Relaxed structures: Im-3m Mo(110) on Pm-3m RbCaF3(110)

4 cells of Mo(110) on 1 of RbCaF3(110), with [1-10] along [001]; the film is strained by −0.4% and −0.4% in the plane and +0.3% along its normal. The learned potential PET-MAD placed the film on the substrate, for up to three pairs of terminations. DFT then relaxed up to 6 Å on each side of the interface, with the rest of the substrate held and the rest of the film rigid, and the same atoms of each slab alone.

The interface (Ca6F18Mo24Rb6), relaxed in r2SCAN+rVV10:
54
Lattice="4.4376 0 0 0 6.2758 0 0 0 44.8" pbc="T T F"
F 2.221 1.979 6.911
F 0.004 5.999 7.81
Ca 2.224 0.092 7.933
Rb 0.003 3.101 8.017
F 2.219 4.557 9.297
F 2.213 1.299 9.745
Ca 2.221 3.124 11.034
F 0.001 3.17 11.056
Rb 0.001 6.248 11.128
F 2.219 1.569 12.626
F 2.219 4.707 12.626
F 0 0 14.195
Ca 2.219 0 14.195
Rb 0 3.138 14.195
F 2.219 1.569 15.764
F 2.219 4.707 15.764
Rb 0 0 17.333
F 0 3.138 17.333
Ca 2.219 3.138 17.333
F 2.219 1.569 18.901
F 2.219 4.707 18.901
F 4.437 0.025 20.432
Rb 0 3.143 20.419
Ca 2.218 6.255 20.467
F 2.217 4.498 21.855
F 2.216 1.347 22.238
F 4.436 3.121 23.325
Rb 4.435 6.144 23.361
Ca 2.217 3.106 23.602
F 2.216 5.063 24.673
Mo 2.222 4.939 26.766
Mo 0.004 3.319 26.95
Mo 0.003 0.229 27
Mo 2.223 1.779 26.965
Mo 2.223 0.198 29.105
Mo 0.004 1.778 29.084
Mo 2.222 3.336 29.091
Mo 0.004 4.907 29.069
Mo 0.004 0.199 31.318
Mo 2.223 1.77 31.32
Mo 0.004 3.336 31.314
Mo 2.223 4.909 31.311
Mo 2.223 0.198 33.543
Mo 0.004 1.767 33.543
Mo 2.223 3.336 33.543
Mo 0.004 4.905 33.543
Mo 0.005 0.195 35.773
Mo 2.223 1.764 35.773
Mo 0.005 3.332 35.773
Mo 2.223 4.901 35.773
Mo 2.221 0.197 37.907
Mo 0.002 1.766 37.907
Mo 2.221 3.335 37.907
Mo 0.002 4.904 37.907

The strained slab of Im-3m Mo(110) alone (Mo24), relaxed in r2SCAN+rVV10:
24
Lattice="4.4376 0 0 0 6.2758 0 0 0 24" pbc="T T F"
Mo 0.005 0.1 6.512
Mo 2.223 1.669 6.512
Mo 0.005 3.238 6.512
Mo 2.223 4.807 6.512
Mo 2.223 0.1 8.643
Mo 0.004 1.669 8.643
Mo 2.223 3.238 8.643
Mo 0.004 4.807 8.643
Mo 0.005 0.1 10.877
Mo 2.224 1.669 10.877
Mo 0.005 3.238 10.877
Mo 2.224 4.807 10.877
Mo 2.224 0.101 13.109
Mo 0.005 1.67 13.109
Mo 2.224 3.239 13.109
Mo 0.005 4.808 13.109
Mo 0.005 0.098 15.339
Mo 2.224 1.667 15.339
Mo 0.005 3.236 15.339
Mo 2.224 4.804 15.339
Mo 2.222 0.1 17.472
Mo 0.003 1.669 17.472
Mo 2.222 3.238 17.472
Mo 0.003 4.807 17.472
